Relaxed point defects in K4Li2CaSiAs4 (I-42m)

Each is one defect in a periodic cell, named by the atoms that it adds and removes. Nearby atoms may have rearranged, and its site needn't be the most stable one. Unless it was free, the lattice is the bulk crystal's, which may come from another functional.

One As vacancy (As19Ca5K20Li10Si5, charge +3), loosely relaxed in r2SCAN:
59
Lattice="9.7538 3.2513 -7.472 -3.2513 9.7538 -7.472 9.7538 3.2513 7.472" pbc="T T T"
K 8.136 11.297 -12.31
K 8.091 8.213 -10.161
K 4.818 11.373 -10.042
As 4.657 8.335 -8.797
As 1.763 11.197 -8.791
As 8.335 11.173 -8.828
Li 9.637 6.713 -7.67
Li 0.187 9.628 -7.649
Li 6.517 9.747 -7.48
Si 9.781 9.764 -7.474
Ca 6.513 12.993 -7.463
Li 9.768 13.007 -7.47
Ca 12.997 13.007 -7.483
Ca 6.44 6.525 -7.448
Si 3.242 9.763 -7.441
As 4.67 4.704 -6.097
As 8.402 8.255 -6.113
As 1.729 8.392 -6.087
As 4.712 11.165 -6.144
As 11.193 11.207 -6.141
As 14.82 14.821 -6.004
K 8.167 11.34 -4.861
K 1.637 4.829 -4.81
K 8.047 4.882 -4.845
K 4.798 8.101 -4.838
K 14.652 11.343 -4.81
K 11.444 8.364 -4.738
K 4.844 11.224 -2.826
K 4.92 4.946 -2.688
K 8.137 8.053 -2.663
K 11.474 11.394 -2.693
K 1.609 8.097 -2.635
K 14.583 8.144 -2.63
K 11.417 4.89 -2.453
As 1.449 5.033 -1.352
As 7.941 5.054 -1.37
As 14.466 5.102 -1.358
As 11.576 7.939 -1.361
As 5.094 7.958 -1.357
As 18.121 7.899 -1.269
As 7.896 11.615 -1.273
Si 6.128 12.632 -0.243
Ca 3.374 3.389 -0.051
Li 6.54 3.271 0.011
Li 3.282 6.548 0.007
Si 6.528 6.509 -0.013
Li 9.747 6.49 0.004
Si 13.011 6.522 0.016
Li 16.168 6.511 0.038
Li 6.504 9.664 0.038
Ca 9.761 9.689 0.019
Li 12.976 9.758 0.003
As 11.575 5.071 1.322
As 5.096 5.084 1.378
As 7.936 7.923 1.372
K 8.138 4.91 2.636
K 5.089 1.711 2.711
K 14.555 4.896 2.663
K 11.371 4.862 4.736

One As vacancy (As19Ca5K20Li10Si5, charge -1), relaxed in r2SCAN:
59
Lattice="9.7538 3.2513 -7.472 -3.2513 9.7538 -7.472 9.7538 3.2513 7.472" pbc="T T T"
K 8.085 11.575 -12.371
K 8.127 8.152 -10.164
K 4.801 11.365 -10.136
As 4.642 8.334 -8.831
As 8.355 11.147 -8.831
As 1.754 11.213 -8.784
Li 9.635 6.491 -7.626
Li 0.012 9.671 -7.584
Ca 6.463 6.477 -7.523
Li 6.511 9.731 -7.502
Si 9.766 9.699 -7.47
Si 3.238 9.784 -7.457
Ca 6.528 13.007 -7.549
Li 9.762 12.99 -7.462
Ca 13.002 12.984 -7.455
Li 3.232 6.528 -7.435
As 4.683 4.699 -6.061
As 8.331 8.231 -6.13
As 1.772 8.404 -6.08
As 4.731 11.194 -6.147
As 11.184 11.167 -6.128
As 14.788 14.776 -6.104
K 8.296 4.841 -4.914
K 8.124 11.318 -4.888
K 1.621 4.84 -4.826
K 4.863 8.122 -4.846
K 14.675 11.354 -4.832
K 11.357 8.294 -4.683
K 1.844 11.431 -4.676
K 8.099 8.09 -2.65
K 14.548 8.067 -2.685
K 11.378 11.429 -2.652
K 4.882 4.849 -2.579
K 11.493 4.989 -2.627
K 1.613 8.061 -2.626
K 4.944 11.383 -2.624
As 17.978 7.951 -1.474
As 7.985 11.509 -1.455
As 7.958 5.064 -1.394
As 5.047 7.945 -1.395
As 1.451 4.979 -1.328
As 14.454 5.073 -1.277
As 11.579 7.964 -1.271
Li 6.493 3.274 -0.004
Li 3.26 6.47 -0.001
Si 6.505 6.516 -0.017
Li 9.74 6.512 0.008
Si 13.018 6.514 0.048
Li 16.278 6.499 0.012
Li 6.505 9.769 -0.017
Ca 9.748 9.764 0.015
Ca 3.188 3.182 0.246
As 5.049 5.061 1.35
As 11.564 5.054 1.361
As 7.941 7.973 1.363
K 8.095 4.905 2.585
K 14.627 4.894 2.627
K 11.339 4.838 4.799
Si 9.763 3.275 7.414

One As vacancy (As19Ca5K20Li10Si5, atomic moments summing to 0.4 μB), loosely relaxed in r2SCAN:
59
Lattice="9.7538 3.2513 -7.472 -3.2513 9.7538 -7.472 9.7538 3.2513 7.472" pbc="T T T"
K 8.087 11.512 -12.389
K 8.128 8.14 -10.163
K 4.797 11.359 -10.116
As 4.627 8.338 -8.819
As 8.328 11.145 -8.844
As 1.744 11.209 -8.784
Li 9.637 6.482 -7.631
Li 0.008 9.662 -7.6
Li 3.222 6.516 -7.45
Ca 6.457 6.482 -7.527
Li 6.498 9.726 -7.494
Si 9.762 9.703 -7.48
Si 3.217 9.774 -7.453
Ca 6.514 12.991 -7.506
Li 9.755 12.986 -7.474
Ca 13.004 12.986 -7.47
As 4.678 4.693 -6.088
As 8.351 8.234 -6.137
As 1.742 8.383 -6.087
As 4.709 11.176 -6.138
As 11.176 11.165 -6.148
As 14.799 14.792 -6.098
K 8.224 4.843 -4.915
K 8.132 11.309 -4.873
K 1.623 4.839 -4.842
K 4.834 8.113 -4.849
K 14.667 11.37 -4.841
K 11.381 8.288 -4.711
K 1.82 11.423 -4.699
K 8.095 8.088 -2.662
K 14.566 8.069 -2.681
K 11.377 11.427 -2.664
K 4.878 4.85 -2.604
K 11.458 4.95 -2.6
K 1.607 8.062 -2.624
K 4.933 11.379 -2.629
As 17.992 7.936 -1.455
As 7.946 5.053 -1.389
As 5.061 7.93 -1.388
As 7.956 11.524 -1.428
As 1.444 4.978 -1.33
As 14.449 5.062 -1.309
As 11.575 7.946 -1.303
Li 6.497 3.261 -0.003
Li 3.261 6.479 -0.011
Si 6.513 6.516 -0.03
Li 9.744 6.496 -0.001
Si 13.017 6.505 0.026
Li 16.268 6.496 0
Ca 9.739 9.743 -0.018
Li 6.5 9.764 -0.018
Ca 3.215 3.217 0.216
As 5.088 5.093 1.329
As 11.568 5.052 1.343
As 7.933 7.942 1.34
K 8.104 4.897 2.603
K 14.618 4.897 2.623
K 11.337 4.836 4.783
Si 9.763 3.286 7.431

One As vacancy (As55Ca14K56Li28Si14, charge +1), relaxed in r2SCAN:
167
Lattice="0 -6.5025 -14.9439 -3.2513 16.2564 -7.472 16.2564 -3.2513 7.472" pbc="T T T"
K -1.664 8.15 -19.815
K -1.616 4.913 -17.575
K 1.608 8.111 -17.557
As 1.452 -1.503 -16.261
As -1.411 1.391 -16.273
As 1.43 5.072 -16.303
As 7.939 5.069 -16.298
As 5.07 7.94 -16.293
As -1.441 7.951 -16.311
Li -0.086 -3.257 -15.074
Ca 3.26 -3.239 -14.86
Si 0.025 -0.025 -14.922
Li 3.263 0.002 -14.934
Li 0.004 3.254 -14.948
Ca 3.253 3.265 -14.945
Li 6.502 3.253 -14.943
Ca 9.748 3.251 -14.925
Si 0.001 6.506 -14.944
Li 3.251 6.504 -14.939
Si 6.505 6.501 -14.94
Li 9.75 6.499 -14.946
Li 0.004 9.748 -14.926
Ca 3.256 9.753 -14.927
As 5.061 -1.439 -13.556
As 1.438 1.447 -13.596
As 7.927 1.427 -13.585
As -1.431 5.069 -13.596
As 5.072 5.071 -13.584
As 11.573 5.079 -13.57
As 1.431 7.935 -13.584
As 7.939 7.932 -13.578
As -1.43 11.574 -13.592
K 8.137 -1.592 -12.289
K 4.91 1.635 -12.29
K 11.395 1.605 -12.287
K 1.61 4.901 -12.297
K 8.108 4.899 -12.287
K -1.608 8.1 -12.292
K 4.9 8.106 -12.289
K 11.391 8.097 -12.34
K 1.607 11.394 -12.292
K 5.081 -4.817 -12.184
K 1.676 -1.42 -12.186
K 8.193 -4.87 -10.069
K 4.884 -1.618 -10.058
K 11.358 -1.642 -10.101
K 8.153 1.649 -10.094
K 1.638 1.689 -10.075
K 11.352 4.848 -10.092
K 4.861 4.863 -10.101
K 8.149 8.148 -10.097
K 1.645 8.15 -10.104
K -1.649 11.348 -10.127
K 4.855 11.356 -10.102
K 1.653 -4.852 -9.987
As -1.819 14.806 -8.854
As 4.692 -4.681 -8.811
As 11.2 -4.68 -8.815
As 1.823 -1.814 -8.815
As 8.328 -1.819 -8.812
As 4.691 1.818 -8.821
As 11.192 1.808 -8.814
As 1.822 4.699 -8.821
As 8.32 4.683 -8.814
As -1.82 8.324 -8.818
As 4.683 8.327 -8.814
As 11.198 8.317 -8.839
As 1.817 11.193 -8.813
Li 9.755 -6.506 -7.461
Ca 12.982 -6.517 -7.485
Si 9.763 -3.251 -7.456
Li 13.027 -3.279 -7.452
Si 3.263 -3.242 -7.452
Li 6.514 -3.249 -7.453
Ca -0.003 0.007 -7.468
Li 3.257 0.008 -7.463
Ca 6.514 0.007 -7.455
Li 9.765 -0.004 -7.456
Ca 13.016 -0.009 -7.469
Si 9.756 3.249 -7.462
Li -0.001 3.258 -7.473
Si 3.258 3.261 -7.471
Li 6.508 3.252 -7.462
Li 13.005 3.251 -7.469
Ca -0.002 6.506 -7.469
Li 3.252 6.509 -7.464
Ca 6.503 6.506 -7.466
Li 9.756 6.502 -7.471
Li -0.005 9.752 -7.462
Si 3.247 9.756 -7.459
Li 6.497 9.763 -7.464
Si 9.752 9.76 -7.473
Li 12.998 9.758 -7.459
Ca -0.015 12.982 -7.475
Ca 12.995 6.495 -7.449
Li 3.223 13.024 -7.447
As 14.9 -4.775 -6.09
As 8.326 -4.684 -6.104
As 4.691 -1.812 -6.103
As 11.214 -1.834 -6.101
As 1.821 1.823 -6.124
As 8.328 1.816 -6.097
As 4.688 4.689 -6.111
As 11.185 4.681 -6.104
As 1.814 8.321 -6.103
As 8.325 8.325 -6.12
As -1.826 11.192 -6.102
As 4.668 11.208 -6.102
K 11.351 -4.884 -4.811
K 14.643 -1.662 -4.831
K 1.637 -1.648 -4.843
K 8.165 -1.636 -4.826
K 11.366 1.643 -4.826
K 4.858 1.651 -4.842
K 1.647 4.858 -4.849
K 8.148 4.866 -4.838
K -1.641 8.15 -4.835
K 11.356 8.149 -4.827
K 4.865 8.155 -4.839
K 1.619 11.345 -4.813
K 8.146 11.369 -4.836
K 4.89 -1.622 -2.662
K 1.597 1.603 -2.709
K 4.89 4.892 -2.655
K 14.601 -4.893 -2.617
K 11.409 -1.609 -2.634
K 8.087 1.623 -2.63
K 14.613 1.605 -2.64
K 11.403 4.896 -2.641
K 1.621 8.084 -2.633
K 8.113 8.116 -2.645
K 4.895 11.407 -2.64
K 11.391 11.388 -2.648
As 11.562 -5.061 -1.351
As 14.44 -1.432 -1.357
As 11.569 1.436 -1.362
As 5.062 7.928 -1.352
As 7.891 -1.409 -1.32
As 5.002 1.455 -1.31
As 7.926 5.063 -1.35
As 11.568 7.945 -1.35
Li 3.256 -0.084 -0.124
Ca 9.741 -3.241 0.001
Li 12.999 -3.247 -0.001
Si 0.004 0.013 -0.033
Si 6.479 0.029 0.03
Li 9.754 0.007 -0.003
Si 13.001 0.005 -0.005
Li 6.504 3.266 0.016
Ca 9.765 3.258 0.002
Li 13.006 3.253 0.001
Si 6.507 6.509 -0.006
Li 9.753 6.504 0.003
Si 13 6.506 0.004
Li 12.998 9.755 0.005
As 11.563 -1.428 1.347
As 14.437 -5.067 1.354
As 4.981 -1.354 1.39
As 7.952 1.442 1.356
As 14.436 1.435 1.352
As 11.572 5.073 1.365
K 8.092 -1.613 2.642
K 14.595 -1.61 2.616
K 11.399 1.61 2.636
K 11.341 -1.651 4.808
K 14.634 1.639 4.797
As 14.801 -1.82 6.076

One As vacancy (As55Ca14K56Li28Si14, charge +2, atomic moments summing to 0.3 μB), relaxed in r2SCAN:
167
Lattice="0 -6.5025 -14.9439 -3.2513 16.2564 -7.472 16.2564 -3.2513 7.472" pbc="T T T"
K -1.631 8.134 -19.791
K -1.619 4.896 -17.56
K 1.615 8.116 -17.558
As 1.448 -1.499 -16.277
As -1.414 1.396 -16.268
As 1.434 5.068 -16.3
As 7.955 5.079 -16.299
As 5.07 7.938 -16.288
As -1.442 7.951 -16.314
Li -0.082 -3.143 -15.071
Ca 3.3 -3.198 -14.863
Si 0.024 -0.015 -14.924
Li 3.267 0.016 -14.93
Si 6.509 0.011 -14.938
Ca 9.738 3.238 -14.938
Li 0.004 3.258 -14.945
Ca 3.251 3.26 -14.947
Li 6.499 3.255 -14.943
Si 0.002 6.503 -14.948
Li 3.246 6.504 -14.938
Si 6.5 6.505 -14.934
Li 9.691 6.496 -14.92
Li 0.005 9.748 -14.925
Ca 3.256 9.754 -14.925
As 5.072 -1.427 -13.557
As 1.434 1.442 -13.597
As 7.942 1.441 -13.586
As -1.428 5.068 -13.598
As 5.071 5.071 -13.591
As 1.427 7.933 -13.587
As 7.944 7.931 -13.566
As -1.43 11.577 -13.586
As 11.56 5.063 -13.515
K 8.126 -1.595 -12.285
K 4.905 1.628 -12.286
K 11.377 1.572 -12.261
K 1.605 4.9 -12.293
K 8.072 4.88 -12.262
K -1.608 8.086 -12.293
K 4.891 8.107 -12.286
K 11.379 8.129 -12.321
K 1.613 11.386 -12.302
K 5.071 -4.81 -12.175
K 1.684 -1.427 -12.174
K 8.182 -4.866 -10.079
K 11.366 -1.651 -10.097
K 4.883 -1.623 -10.069
K 8.146 1.639 -10.091
K 1.638 1.683 -10.091
K 4.855 4.865 -10.099
K 11.358 4.851 -10.062
K 1.646 8.143 -10.105
K 8.137 8.141 -10.091
K -1.628 11.318 -10.141
K 4.849 11.358 -10.106
K 1.666 -4.843 -9.993
As 4.696 -4.678 -8.801
As 11.211 -4.697 -8.815
As 1.831 -1.814 -8.801
As 8.332 -1.823 -8.808
As 4.688 1.818 -8.818
As 11.189 1.809 -8.813
As 1.823 4.688 -8.815
As 8.326 4.674 -8.814
As -1.829 8.325 -8.809
As 4.677 8.329 -8.81
As 11.199 8.312 -8.844
As 1.801 11.203 -8.816
As -1.849 14.843 -8.796
Li 9.749 -6.504 -7.455
Ca 12.97 -6.509 -7.456
Si 9.766 -3.254 -7.456
Li 13.018 -3.27 -7.456
Ca 0.003 0.006 -7.478
Li 3.26 0.01 -7.46
Ca 6.514 0.002 -7.458
Li 9.766 -0.006 -7.455
Ca 13.013 -0.01 -7.466
Li 13.006 3.247 -7.466
Li -0.002 3.256 -7.469
Si 3.257 3.255 -7.461
Li 6.507 3.251 -7.462
Ca -0.005 6.5 -7.467
Li 3.251 6.506 -7.463
Ca 6.502 6.501 -7.469
Li 9.753 6.499 -7.472
Ca 13.005 6.497 -7.454
Li -0.004 9.744 -7.459
Si 3.243 9.758 -7.459
Li 6.494 9.761 -7.468
Si 9.748 9.754 -7.48
Li 13.001 9.756 -7.463
Li 3.23 13.014 -7.456
Si 3.269 -3.242 -7.444
Li 6.518 -3.249 -7.45
Si 9.755 3.243 -7.449
Ca -0.005 12.968 -7.45
As 14.889 -4.771 -6.094
As 8.332 -4.683 -6.103
As 4.696 -1.812 -6.095
As 11.213 -1.839 -6.103
As 1.815 1.814 -6.111
As 8.323 1.807 -6.096
As 4.688 4.686 -6.108
As 11.193 4.685 -6.11
As 1.811 8.321 -6.104
As 8.325 8.326 -6.123
As -1.828 11.198 -6.088
As 4.667 11.21 -6.108
K 1.64 -1.634 -4.851
K 8.118 11.368 -4.86
K 11.35 -4.869 -4.791
K 14.65 -1.67 -4.83
K 8.176 -1.636 -4.816
K 4.867 1.646 -4.836
K 11.371 1.64 -4.822
K 1.645 4.865 -4.843
K 8.148 4.858 -4.834
K 11.357 8.121 -4.848
K -1.64 8.151 -4.822
K 4.86 8.157 -4.837
K 1.634 11.34 -4.788
K 11.301 11.289 -2.782
K 4.935 -1.645 -2.681
K 1.626 1.624 -2.709
K 4.893 4.896 -2.66
K 8.103 8.104 -2.663
K 14.605 -4.885 -2.619
K 11.4 -1.606 -2.64
K 8.086 1.62 -2.632
K 14.609 1.606 -2.643
K 11.394 4.896 -2.64
K 1.618 8.078 -2.629
K 4.899 11.397 -2.635
As 11.563 -5.065 -1.351
As 14.439 -1.433 -1.354
As 11.565 1.433 -1.355
As 11.579 7.956 -1.354
As 7.895 -1.409 -1.32
As 5.003 1.452 -1.327
As 7.924 5.072 -1.349
As 5.069 7.929 -1.35
Si 12.745 12.748 -0.183
Li 3.359 -0.079 -0.12
Ca 9.739 -3.239 -0.005
Li 12.997 -3.248 -0.004
Si 6.484 0.028 0.024
Li 9.756 0.005 0.002
Si 12.998 0.002 -0.001
Li 13.003 3.245 0.006
Li 6.515 3.27 0.017
Ca 9.757 3.257 -0.004
Li 9.755 6.5 0.002
Si 13.002 6.5 0.015
Li 12.997 9.693 0.028
As 14.438 -5.07 1.338
As 4.981 -1.364 1.384
As 11.563 -1.433 1.356
As 7.942 1.437 1.354
As 14.432 1.428 1.363
As 11.569 5.069 1.361
K 8.071 -1.61 2.637
K 14.608 -1.617 2.61
K 11.385 1.612 2.632
K 11.32 -1.628 4.803
K 14.613 1.685 4.783
As 14.84 -1.85 6.14
